Relaxed crystal structures

Zr2TcRh (Fm-3m), relaxed in r2SCAN:
{"group": "Fm-3m", "cell": {"a": 6.55}, "sites": [["Zr", "8c", 0.25, 0.25, 0.25], ["Tc", "4a", 0, 0, 0], ["Rh", "4b", 0.5, 0.5, 0.5]]}

Zr4Pt2O (Fd-3m), relaxed in r2SCAN:
{"group": "Fd-3m", "origin": 2, "cell": {"a": 12.53}, "sites": [["Zr", "16c", 0, 0, 0], ["Zr", "48f", 0.4393, 0.125, 0.125], ["Pt", "32e", 0.221, 0.221, 0.221], ["O", "16d", 0.5, 0.5, 0.5]]}

Zr4Rh2O (Fd-3m), relaxed in r2SCAN:
{"group": "Fd-3m", "origin": 2, "cell": {"a": 12.423}, "sites": [["Zr", "16c", 0, 0, 0], ["Zr", "48f", 0.4413, 0.125, 0.125], ["Rh", "32e", 0.2201, 0.2201, 0.2201], ["O", "16d", 0.5, 0.5, 0.5]]}
